Relaxed structures from a DFT study of As on O's site in Al2O3 (R-3c)

They can include metastable forms and reference structures, such as a clean host or a free molecule. Learned potentials proposed many of the starting structures, and made any amorphous part.

A periodic cell (Al76AsO113, net moment 1 μB), relaxed in DD-r2SCAN (32.2% exact exchange):
190
Lattice="4.7188 10.8976 -4.2966 7.0782 -9.5354 -4.2966 -11.797 -1.3622 -4.2966" pbc="T T T"
O -0.72 -1.459 -11.817
O 1.635 0.114 -11.811
O -0.938 1.381 -11.783
Al -0.004 0.01 -10.978
Al 0.017 -2.711 -10.503
Al -2.357 1.37 -10.48
Al 2.361 1.365 -10.512
O 0.922 -4.081 -9.667
O -1.624 -2.81 -9.668
O 3.09 -2.836 -9.674
O -3.981 -1.252 -9.671
O 5.449 -1.257 -9.675
O 0.728 -1.246 -9.673
O -1.44 0.005 -9.661
O 3.28 -0.004 -9.691
O 5.442 1.245 -9.691
O -3.985 1.251 -9.657
O 0.726 1.257 -9.667
O 3.082 2.837 -9.677
O -3.8 4.09 -9.654
O 0.914 4.09 -9.658
O -1.614 -5.278 -9.632
O -3.799 -4.063 -9.638
O -1.639 2.84 -9.645
O -1.641 5.345 -9.643
Al 2.369 -1.36 -8.855
Al 4.717 2.713 -8.856
Al -4.744 -5.408 -8.787
Al 0.018 -5.44 -8.819
Al -2.35 -1.352 -8.829
Al 7.083 -1.372 -8.835
Al -4.709 2.722 -8.829
Al 0.003 2.727 -8.823
Al -2.361 6.815 -8.822
Al 2.353 -4.084 -8.36
Al -4.698 0.01 -8.355
Al 0.009 0.001 -8.356
Al 4.734 -0.016 -8.38
Al 9.44 0.006 -8.361
Al 2.368 4.093 -8.361
Al -4.721 8.183 -8.351
Al -4.725 -8.142 -8.284
Al -2.358 -4.071 -8.336
Al -2.349 4.09 -8.335
O 3.816 -1.384 -7.55
O 1.663 -0.122 -7.552
O 4.02 1.457 -7.575
O -0.924 -9.531 -7.537
O -3.083 -8.277 -7.502
O -5.465 -6.687 -7.463
O -0.73 -6.693 -7.523
O -3.275 -5.424 -7.487
O 1.441 -5.447 -7.52
O -5.456 -4.191 -7.505
O -0.719 -4.188 -7.511
O 3.962 -4.176 -7.507
O -3.075 -2.606 -7.51
O 1.629 -2.618 -7.531
O 6.367 -2.618 -7.518
O -5.594 -1.38 -7.532
O -0.91 -1.357 -7.521
O 8.528 -1.334 -7.517
O -3.075 -0.106 -7.519
O 6.36 -0.117 -7.526
O -5.435 1.476 -7.523
O -0.719 1.473 -7.523
O 8.713 1.469 -7.512
O -3.262 2.724 -7.506
O 1.45 2.728 -7.536
O 6.176 2.712 -7.532
O -5.405 3.991 -7.519
O -0.714 3.974 -7.501
O 4.015 3.984 -7.549
O 8.685 3.974 -7.489
O -7.779 5.585 -7.517
O -3.072 5.562 -7.508
O 1.642 5.559 -7.518
O -5.621 6.82 -7.513
O -0.91 6.81 -7.511
O -3.083 8.064 -7.529
Al 2.389 1.373 -6.755
Al -7.094 -6.813 -6.657
Al -2.361 -6.799 -6.676
Al 2.335 -6.825 -6.685
Al -4.712 -2.729 -6.675
Al -0.007 -2.722 -6.682
Al 4.731 -2.713 -6.69
Al 9.46 -2.656 -6.679
Al 7.09 1.349 -6.685
Al -7.1 1.382 -6.717
Al -2.348 1.363 -6.683
Al 0.009 5.448 -6.669
Al -4.703 5.459 -6.678
Al 4.727 5.452 -6.699
Al -2.368 9.538 -6.701
Al 2.356 -1.404 -6.252
Al 2.351 -9.543 -6.217
Al -4.728 -5.45 -6.181
Al -0.005 -5.446 -6.206
Al 4.625 -5.378 -6.19
Al -7.08 -1.366 -6.219
Al -2.367 -1.365 -6.21
Al 7.098 -1.366 -6.214
Al -4.72 2.727 -6.207
Al 0.026 2.704 -6.198
Al 4.77 2.72 -6.249
Al -2.345 6.804 -6.202
Al 2.36 6.83 -6.221
Al 7.082 6.8 -6.201
Al -9.493 2.884 -6.104
O 3.184 0.02 -5.453
O 0.928 1.254 -5.464
O 3.154 2.586 -5.494
O 3.064 -8.069 -5.369
O 0.905 -6.817 -5.382
O -1.639 -5.555 -5.371
O 3.038 -5.552 -5.362
O -8.714 -3.978 -5.369
O -4.003 -3.973 -5.361
O 0.715 -3.981 -5.369
O -6.171 -2.722 -5.372
O -1.454 -2.725 -5.375
O 3.266 -2.732 -5.371
O -8.736 -1.459 -5.393
O -4.004 -1.474 -5.373
O 0.719 -1.494 -5.392
O 5.469 -1.494 -5.381
O -6.373 0.115 -5.39
O -1.654 0.1 -5.377
O -8.541 1.398 -5.374
O -3.815 1.358 -5.372
O 5.669 1.354 -5.392
O -6.356 2.623 -5.372
O -3.99 4.196 -5.363
O 0.764 4.198 -5.366
O 5.47 4.206 -5.396
O -1.432 5.441 -5.357
O 3.318 5.494 -5.407
O 0.734 6.699 -5.372
O 5.459 6.714 -5.364
O 3.081 8.286 -5.368
O 0.904 9.53 -5.377
O 5.5 -6.768 -5.29
O 5.417 -3.961 -5.348
O -1.618 2.602 -5.347
O 7.743 -5.511 -5.246
Al 4.828 -0.034 -4.552
Al 2.529 4.118 -4.633
Al 4.676 -8.19 -4.492
Al -2.361 -4.084 -4.536
Al 2.339 -4.083 -4.523
Al -9.471 0.012 -4.543
Al -4.747 -0.009 -4.545
Al -0.03 -0.032 -4.545
Al -2.36 4.086 -4.524
Al 4.717 8.182 -4.528
Al 2.493 1.016 -4.193
Al 2.348 -6.811 -4.057
Al -4.724 -2.727 -4.057
Al -0.004 -2.733 -4.063
Al 4.701 -2.737 -4.055
Al -2.415 1.34 -4.07
Al -7.091 1.368 -4.075
Al 4.781 5.493 -4.06
Al 0.035 5.432 -4.028
O 1.425 -0.156 -3.274
O 4.074 1.195 -3.273
O 3.898 4.152 -3.259
O 1.635 -5.343 -3.222
O -0.914 -4.085 -3.232
O 3.797 -4.093 -3.212
O 1.631 -2.865 -3.218
O -3.089 -2.836 -3.223
O -5.459 -1.258 -3.237
O -0.749 -1.285 -3.223
O 4 -1.266 -3.226
O -3.312 -0.017 -3.228
O -5.459 1.248 -3.234
O -0.856 1.16 -3.172
As 1.535 2.659 -3.22
O -3.108 2.832 -3.216
O -1.005 4.123 -3.175
O 1.655 5.447 -3.186
Al -2.379 -1.362 -2.388
Al 2.36 -1.411 -2.372
Al -0.37 2.668 -2.255
Al -0.021 -0.038 -1.902
O 0.911 -1.374 -1.067
O -1.662 -0.117 -1.056
O 0.619 1.432 -0.981

A periodic cell (Al76AsO113, charge -1), relaxed in DD-r2SCAN (32.2% exact exchange):
190
Lattice="4.7188 10.8976 -4.2966 7.0782 -9.5354 -4.2966 -11.797 -1.3622 -4.2966" pbc="T T T"
O -0.72 -1.458 -11.816
O 1.639 0.111 -11.804
O -0.944 1.384 -11.779
Al -0.002 0.014 -10.98
Al 0.013 -2.712 -10.505
Al -2.356 1.37 -10.484
Al 2.363 1.362 -10.519
O 0.919 -4.082 -9.667
O -1.624 -2.816 -9.667
O 3.082 -2.831 -9.675
O -3.978 -1.252 -9.672
O 5.445 -1.254 -9.675
O 0.725 -1.247 -9.672
O -1.441 0.003 -9.663
O 3.28 -0.007 -9.686
O 5.447 1.246 -9.687
O -3.984 1.252 -9.658
O 0.725 1.257 -9.667
O 3.082 2.836 -9.677
O -3.803 4.088 -9.657
O 0.913 4.09 -9.658
O -1.62 -5.294 -9.628
O -3.802 -4.058 -9.629
O -1.644 2.839 -9.65
O -1.646 5.348 -9.648
Al 4.715 2.712 -8.855
Al -4.745 -5.406 -8.785
Al 0.017 -5.448 -8.821
Al -2.348 -1.355 -8.829
Al 2.365 -1.357 -8.85
Al 7.082 -1.372 -8.832
Al -4.714 2.721 -8.827
Al -0.002 2.729 -8.815
Al -2.363 6.817 -8.824
Al 2.347 -4.081 -8.361
Al -4.698 0.009 -8.352
Al 0.011 0.005 -8.354
Al 4.731 -0.015 -8.378
Al 9.439 0.005 -8.36
Al 2.366 4.093 -8.362
Al -4.724 8.189 -8.351
Al -4.723 -8.145 -8.303
Al -2.356 -4.077 -8.339
Al -2.355 4.09 -8.34
O 1.668 -0.125 -7.555
O 4.02 1.452 -7.578
O 4.019 3.986 -7.56
O -0.915 -9.542 -7.517
O -3.081 -8.278 -7.499
O -5.47 -6.69 -7.46
O -0.717 -6.686 -7.503
O -3.273 -5.42 -7.477
O 1.443 -5.444 -7.516
O -5.457 -4.193 -7.503
O -0.717 -4.186 -7.512
O 3.947 -4.169 -7.503
O -3.069 -2.608 -7.509
O 1.628 -2.616 -7.529
O 6.364 -2.616 -7.52
O -5.579 -1.391 -7.536
O -0.907 -1.356 -7.521
O 3.816 -1.381 -7.543
O 8.529 -1.331 -7.511
O -3.072 -0.106 -7.519
O 6.36 -0.117 -7.525
O -5.432 1.474 -7.52
O -0.724 1.475 -7.53
O 8.713 1.471 -7.514
O -3.264 2.725 -7.507
O 1.449 2.73 -7.539
O 6.179 2.71 -7.533
O -5.405 3.993 -7.525
O -0.728 3.976 -7.521
O 8.687 3.976 -7.496
O -7.78 5.586 -7.517
O -3.078 5.565 -7.513
O 1.642 5.573 -7.538
O -5.622 6.82 -7.513
O -0.916 6.815 -7.519
O -3.084 8.064 -7.528
Al -7.094 -6.814 -6.659
Al -2.36 -6.801 -6.676
Al 2.339 -6.821 -6.684
Al -4.706 -2.733 -6.675
Al -0.005 -2.722 -6.681
Al 4.731 -2.714 -6.691
Al 9.456 -2.675 -6.679
Al 7.092 1.348 -6.684
Al -7.113 1.384 -6.706
Al -2.343 1.366 -6.683
Al 2.386 1.374 -6.736
Al 4.722 5.449 -6.697
Al -4.707 5.457 -6.68
Al -0.001 5.453 -6.687
Al -2.366 9.536 -6.695
Al 4.773 2.719 -6.252
Al 2.354 -9.543 -6.215
Al -4.729 -5.454 -6.182
Al -0.005 -5.447 -6.206
Al 4.633 -5.38 -6.195
Al -7.07 -1.364 -6.217
Al -2.363 -1.364 -6.211
Al 2.356 -1.394 -6.242
Al 7.098 -1.368 -6.215
Al -4.72 2.726 -6.208
Al 0.038 2.713 -6.173
Al -2.353 6.808 -6.203
Al 2.354 6.825 -6.219
Al 7.078 6.798 -6.202
Al -9.486 2.821 -6.083
O 0.918 1.231 -5.499
O 3.167 2.588 -5.523
O 0.732 4.266 -5.455
O 3.069 -8.068 -5.369
O 0.911 -6.818 -5.38
O -1.637 -5.554 -5.371
O 3.043 -5.552 -5.362
O -8.716 -3.98 -5.368
O -4.004 -3.972 -5.364
O 0.716 -3.984 -5.368
O -6.168 -2.723 -5.372
O -1.454 -2.727 -5.377
O 3.262 -2.728 -5.366
O -8.731 -1.46 -5.392
O -3.998 -1.476 -5.372
O 0.716 -1.499 -5.39
O 5.467 -1.491 -5.381
O 3.173 0.029 -5.427
O -6.351 0.105 -5.383
O -1.653 0.1 -5.379
O -3.809 1.358 -5.372
O 5.675 1.352 -5.394
O -6.332 2.627 -5.359
O -3.992 4.201 -5.367
O 5.475 4.205 -5.405
O -1.453 5.455 -5.363
O 3.307 5.48 -5.41
O 0.726 6.722 -5.384
O 5.454 6.71 -5.365
O 3.08 8.283 -5.366
O 0.904 9.532 -5.374
O 5.514 -6.773 -5.315
O 5.413 -3.957 -5.346
O -8.468 1.404 -5.287
O -1.619 2.608 -5.348
O 7.738 -5.5 -5.218
Al 2.471 4.091 -4.657
Al -9.468 0.028 -4.569
Al 4.687 -8.186 -4.5
Al -2.361 -4.085 -4.536
Al 2.339 -4.084 -4.523
Al -4.738 -0.01 -4.543
Al -0.021 -0.021 -4.545
Al 4.824 -0.03 -4.549
Al -2.364 4.097 -4.527
Al 4.716 8.178 -4.528
Al 2.35 -6.812 -4.059
Al -4.722 -2.725 -4.058
Al -0.004 -2.73 -4.061
Al 4.7 -2.736 -4.055
Al 2.492 1.043 -4.141
Al -2.412 1.341 -4.07
Al -7.081 1.363 -4.056
Al 4.765 5.48 -4.06
Al 0.043 5.422 -4.037
O 1.419 -0.17 -3.272
O 4.11 1.182 -3.267
O 3.92 4.151 -3.253
O 1.634 -5.345 -3.223
O -0.912 -4.084 -3.231
O 3.795 -4.094 -3.212
O 1.631 -2.869 -3.216
O -3.087 -2.831 -3.227
O -5.454 -1.261 -3.232
O -0.751 -1.29 -3.222
O 4.003 -1.272 -3.22
O -3.31 -0.018 -3.228
O -0.862 1.148 -3.173
O -5.45 1.246 -3.225
As 1.559 2.7 -3.222
O -3.114 2.833 -3.222
O -1.032 4.148 -3.18
O 1.643 5.467 -3.191
Al -2.374 -1.362 -2.386
Al 2.36 -1.412 -2.371
Al -0.344 2.681 -2.305
Al -0.015 -0.026 -1.9
O 0.911 -1.377 -1.065
O -1.663 -0.122 -1.056
O 0.605 1.411 -0.946

A periodic cell (Al76AsO113, charge +1), relaxed in r2SCAN:
190
Lattice="4.7594 10.9914 -4.332 7.1392 -9.6175 -4.332 -11.8986 -1.3739 -4.332" pbc="T T T"
O -0.751 -1.407 -11.964
O 1.649 0.129 -11.915
O -0.926 1.399 -11.919
Al 0.004 0.075 -11.075
Al -0.167 -2.558 -10.701
Al -2.392 1.389 -10.587
Al 2.388 1.372 -10.571
O -1.968 -5.446 -9.801
O -3.919 -4.091 -9.759
O 3.125 -2.866 -9.758
O -1.813 -2.794 -9.818
O 0.711 -1.197 -9.769
O -1.467 0.026 -9.754
O 0.73 1.299 -9.756
O 0.94 4.138 -9.752
O 5.492 -1.267 -9.744
O -4.063 -1.235 -9.746
O 3.299 -0.011 -9.739
O 5.486 1.25 -9.739
O -4.033 1.269 -9.744
O -1.651 2.868 -9.745
O 3.118 2.861 -9.743
O -3.851 4.129 -9.715
O -1.646 5.383 -9.75
As 0.471 -4.214 -9.311
Al -0.508 -6.188 -9.238
Al -4.775 -5.49 -8.907
Al 2.37 -1.396 -8.906
Al 7.136 -1.38 -8.911
Al -2.414 -1.324 -8.908
Al -4.755 2.736 -8.906
Al 4.767 2.736 -8.885
Al 0.006 2.767 -8.911
Al -2.37 6.868 -8.909
Al -2.458 -4.065 -8.47
Al 9.488 0.019 -8.454
Al -4.766 -8.232 -8.43
Al -4.774 0.003 -8.426
Al 0.003 0.018 -8.429
Al 4.751 0 -8.41
Al -2.367 4.112 -8.435
Al 2.398 4.116 -8.423
Al -4.763 8.253 -8.415
Al 2.476 -4.217 -8.24
O -0.671 -4.081 -7.698
O -0.926 -9.653 -7.564
O -3.102 -8.342 -7.591
O -5.482 -6.751 -7.579
O -0.714 -6.828 -7.589
O -3.289 -5.476 -7.589
O -5.49 -4.228 -7.572
O -3.123 -2.616 -7.581
O 6.402 -2.632 -7.594
O -5.692 -1.369 -7.575
O -0.922 -1.351 -7.592
O 3.85 -1.374 -7.573
O 8.562 -1.358 -7.617
O -3.119 -0.1 -7.585
O 1.652 -0.102 -7.587
O 6.398 -0.1 -7.577
O -5.484 1.496 -7.597
O -0.731 1.495 -7.589
O 4.029 1.49 -7.575
O 8.784 1.489 -7.581
O -3.315 2.761 -7.574
O 1.463 2.75 -7.588
O 6.215 2.751 -7.551
O -0.724 4.01 -7.595
O 4.032 4.013 -7.567
O 8.791 4.008 -7.552
O -7.953 5.647 -7.635
O -3.063 5.607 -7.595
O 1.668 5.604 -7.606
O -5.704 6.873 -7.561
O -0.911 6.865 -7.582
O -3.107 8.122 -7.579
O 4.104 -4.241 -7.538
O 1.698 -2.605 -7.523
O -5.538 4.083 -7.451
O 1.616 -5.531 -7.332
Al 9.43 -2.742 -6.795
Al -7.122 1.326 -6.769
Al 0.015 5.487 -6.763
Al -4.64 5.556 -6.767
Al -7.133 -6.863 -6.738
Al -2.383 -6.863 -6.722
Al 2.447 -6.929 -6.667
Al -4.765 -2.744 -6.735
Al 0.029 -2.673 -6.692
Al 4.779 -2.734 -6.716
Al -2.376 1.372 -6.742
Al 2.378 1.375 -6.749
Al 7.134 1.381 -6.736
Al 4.76 5.5 -6.735
Al -2.375 9.584 -6.718
Al -4.757 -5.485 -6.259
Al 0.112 -5.522 -6.287
Al -2.377 -1.374 -6.265
Al 7.108 -1.34 -6.262
Al 0 2.738 -6.272
Al 2.376 6.875 -6.278
Al 2.383 -9.647 -6.244
Al 4.773 -5.495 -6.224
Al -7.147 -1.413 -6.248
Al 2.405 -1.362 -6.245
Al -4.731 2.752 -6.237
Al 4.76 2.756 -6.241
Al -2.345 6.873 -6.248
Al 7.143 6.874 -6.246
O -1.598 -5.591 -5.481
O 0.722 4.227 -5.451
O 3.118 -8.163 -5.393
O 0.935 -6.907 -5.367
O 5.671 -6.888 -5.414
O 7.797 -5.627 -5.436
O -8.793 -4.003 -5.397
O -4.017 -4.013 -5.42
O 0.732 -3.995 -5.402
O 5.489 -4.004 -5.397
O -6.21 -2.766 -5.415
O -1.445 -2.744 -5.433
O 3.31 -2.75 -5.396
O -8.798 -1.469 -5.408
O -4.021 -1.5 -5.42
O 0.743 -1.469 -5.401
O 5.475 -1.474 -5.408
O -6.413 0.026 -5.386
O -1.646 0.104 -5.423
O 3.112 0.121 -5.409
O -3.827 1.358 -5.414
O 0.923 1.372 -5.422
O 5.665 1.385 -5.399
O -8.594 1.471 -5.4
O -6.339 2.413 -5.419
O -1.645 2.623 -5.424
O 3.108 2.645 -5.406
O -4.005 4.23 -5.392
O 5.486 4.25 -5.377
O -1.457 5.483 -5.419
O 3.3 5.501 -5.427
O 0.723 6.756 -5.44
O 5.49 6.76 -5.402
O 3.103 8.365 -5.44
O 0.92 9.608 -5.423
O 3.172 -5.631 -5.322
Al 4.761 -8.249 -4.565
Al -2.355 -4.13 -4.601
Al 2.391 -4.131 -4.561
Al -9.534 0.016 -4.565
Al -4.72 -0.038 -4.574
Al 0 0 -4.575
Al 4.756 0.004 -4.566
Al -2.349 4.092 -4.565
Al 2.363 4.136 -4.634
Al 4.748 8.244 -4.619
Al 2.381 -6.868 -4.052
Al -4.746 -2.765 -4.09
Al 0.013 -2.755 -4.077
Al 4.756 -2.747 -4.075
Al -2.379 1.357 -4.096
Al 2.37 1.365 -4.103
Al -0.035 5.497 -4.123
Al 4.744 5.525 -4.074
Al -7.042 1.198 -4.024
O -0.915 -4.124 -3.254
O -3.096 -2.865 -3.264
O -0.72 -1.27 -3.253
O -3.289 -0.022 -3.26
O -0.735 1.243 -3.258
O 1.612 2.843 -3.274
O -0.914 4.107 -3.262
O 1.604 5.374 -3.318
O 1.651 -5.381 -3.225
O 3.84 -4.112 -3.219
O 1.654 -2.859 -3.234
O -5.483 -1.288 -3.24
O 4.025 -1.261 -3.236
O 1.457 0.001 -3.247
O -5.444 1.216 -3.213
O 4.012 1.261 -3.237
O -3.079 2.838 -3.233
O 3.831 4.145 -3.205
Al -2.37 -1.382 -2.426
Al 2.373 -1.371 -2.403
Al -0.055 2.715 -2.415
Al 2.208 4.078 -2.045
Al -0.002 -0.006 -1.926
O 0.922 -1.372 -1.082
O -1.657 -0.106 -1.096
O 0.73 1.486 -1.091

A periodic cell (Al76AsO113, net moment 1 μB), relaxed in r2SCAN:
190
Lattice="4.7594 10.9914 -4.332 7.1392 -9.6175 -4.332 -11.8986 -1.3739 -4.332" pbc="T T T"
O -0.726 -1.472 -11.914
O 1.65 0.114 -11.908
O -0.945 1.393 -11.881
Al -0.004 0.011 -11.071
Al 0.018 -2.735 -10.587
Al -2.376 1.382 -10.565
Al 2.381 1.377 -10.596
O 3.116 -2.86 -9.754
O -4.015 -1.262 -9.751
O 0.735 -1.256 -9.752
O 5.496 -1.268 -9.754
O 3.308 -0.004 -9.771
O 5.489 1.256 -9.771
O 3.108 2.861 -9.757
O -1.629 -5.325 -9.711
O -3.832 -4.097 -9.716
O 0.93 -4.116 -9.746
O -1.638 -2.835 -9.748
O -1.452 0.006 -9.742
O -4.019 1.262 -9.737
O 0.732 1.267 -9.747
O -1.653 2.865 -9.725
O -3.833 4.125 -9.734
O 0.922 4.125 -9.737
O -1.655 5.391 -9.722
Al -4.785 -5.453 -8.861
Al 0.018 -5.487 -8.893
Al -2.37 -1.364 -8.904
Al 2.389 -1.371 -8.929
Al 7.144 -1.383 -8.909
Al -4.749 2.746 -8.904
Al 4.758 2.737 -8.931
Al 0.003 2.751 -8.897
Al -2.381 6.874 -8.897
Al -4.764 -8.212 -8.353
Al -2.378 -4.106 -8.402
Al 2.373 -4.119 -8.426
Al -4.738 0.01 -8.422
Al 0.009 0.001 -8.423
Al 4.774 -0.015 -8.447
Al 9.522 0.006 -8.428
Al -2.37 4.125 -8.402
Al 2.389 4.128 -8.428
Al -4.762 8.253 -8.417
O -0.932 -9.614 -7.599
O -3.109 -8.349 -7.564
O -0.736 -6.751 -7.585
O 1.453 -5.494 -7.581
O -5.503 -4.228 -7.566
O -0.725 -4.225 -7.572
O 3.996 -4.212 -7.568
O -3.102 -2.628 -7.571
O 1.643 -2.64 -7.592
O 6.422 -2.64 -7.58
O -5.642 -1.392 -7.595
O -0.918 -1.369 -7.583
O 3.849 -1.394 -7.611
O 8.601 -1.346 -7.578
O -3.101 -0.107 -7.581
O 1.677 -0.122 -7.613
O 6.415 -0.118 -7.588
O -5.481 1.489 -7.585
O -0.726 1.486 -7.585
O 4.054 1.469 -7.637
O 8.789 1.483 -7.575
O -3.291 2.748 -7.568
O 6.229 2.735 -7.594
O 1.462 2.752 -7.598
O -5.451 4.025 -7.581
O -0.72 4.008 -7.563
O 4.05 4.018 -7.612
O 8.761 4.008 -7.552
O -7.846 5.633 -7.579
O -3.099 5.61 -7.57
O 1.656 5.607 -7.58
O -5.67 6.878 -7.574
O -0.919 6.869 -7.573
O -3.109 8.133 -7.591
O -5.513 -6.745 -7.525
O -3.303 -5.47 -7.547
Al -7.161 1.395 -6.774
Al 2.41 1.386 -6.81
Al 4.768 5.499 -6.757
Al -2.388 9.62 -6.758
Al -7.155 -6.871 -6.714
Al -2.382 -6.858 -6.734
Al 2.356 -6.883 -6.742
Al -4.753 -2.753 -6.732
Al -0.007 -2.746 -6.739
Al 4.772 -2.736 -6.747
Al 9.541 -2.68 -6.736
Al -2.369 1.374 -6.741
Al 7.151 1.361 -6.742
Al -4.743 5.506 -6.734
Al 0.007 5.496 -6.727
Al 2.371 -9.625 -6.266
Al -0.005 -5.493 -6.254
Al -7.141 -1.378 -6.267
Al -2.388 -1.377 -6.26
Al 2.376 -1.416 -6.3
Al 7.159 -1.377 -6.263
Al 4.812 2.744 -6.299
Al -4.761 2.75 -6.256
Al -2.366 6.863 -6.251
Al 2.38 6.887 -6.27
Al 7.143 6.858 -6.25
Al -4.769 -5.497 -6.23
Al 4.666 -5.425 -6.24
Al 0.025 2.728 -6.246
Al -9.578 2.907 -6.153
O 3.208 0.022 -5.494
O 0.933 1.267 -5.508
O 3.182 2.609 -5.541
O 3.346 5.54 -5.452
O 3.091 -8.138 -5.413
O 0.914 -6.876 -5.426
O -1.653 -5.603 -5.415
O 3.065 -5.6 -5.406
O -8.79 -4.013 -5.412
O -4.037 -4.007 -5.405
O 0.721 -4.016 -5.413
O 5.463 -3.995 -5.392
O 3.293 -2.754 -5.414
O -6.224 -2.746 -5.417
O -1.467 -2.749 -5.419
O -8.811 -1.473 -5.437
O -4.038 -1.487 -5.417
O 0.724 -1.507 -5.436
O 5.515 -1.506 -5.426
O -6.428 0.116 -5.434
O -1.669 0.101 -5.422
O -8.614 1.41 -5.418
O -3.848 1.369 -5.416
O 5.718 1.365 -5.437
O -6.411 2.645 -5.416
O -1.633 2.625 -5.392
O -4.025 4.233 -5.407
O 0.769 4.235 -5.41
O 5.518 4.242 -5.441
O -1.445 5.488 -5.402
O 0.74 6.757 -5.416
O 5.505 6.771 -5.408
O 3.107 8.357 -5.412
O 0.912 9.612 -5.421
O 5.551 -6.828 -5.337
O 7.81 -5.557 -5.287
Al 2.551 4.149 -4.673
Al -2.382 -4.12 -4.576
Al 2.359 -4.118 -4.562
Al -9.551 0.011 -4.583
Al -4.787 -0.009 -4.584
Al -0.03 -0.033 -4.584
Al 4.869 -0.033 -4.591
Al -2.381 4.122 -4.564
Al 4.758 8.251 -4.567
Al 4.717 -8.26 -4.532
Al 2.513 1.027 -4.22
Al 2.369 -6.87 -4.089
Al -4.765 -2.75 -4.088
Al -0.005 -2.757 -4.094
Al 4.741 -2.76 -4.086
Al -7.151 1.38 -4.105
Al -2.436 1.351 -4.102
Al 0.036 5.48 -4.059
Al 4.822 5.539 -4.091
O -0.922 -4.12 -3.259
O -5.506 -1.269 -3.264
O 4.034 -1.277 -3.251
O 1.437 -0.157 -3.299
O -3.341 -0.017 -3.254
O 4.11 1.205 -3.298
O -5.505 1.259 -3.26
O 3.933 4.187 -3.288
O 1.649 -5.389 -3.249
O 3.83 -4.129 -3.238
O -3.116 -2.861 -3.25
O 1.645 -2.89 -3.244
O -0.756 -1.296 -3.249
O -0.863 1.169 -3.2
As 1.551 2.685 -3.247
O -3.135 2.856 -3.244
O -1.014 4.159 -3.203
O 1.667 5.495 -3.211
Al -2.4 -1.374 -2.41
Al 2.38 -1.424 -2.393
Al -0.371 2.691 -2.282
Al -0.021 -0.038 -1.916
O 0.919 -1.386 -1.076
O -1.676 -0.118 -1.065
O 0.628 1.443 -0.99
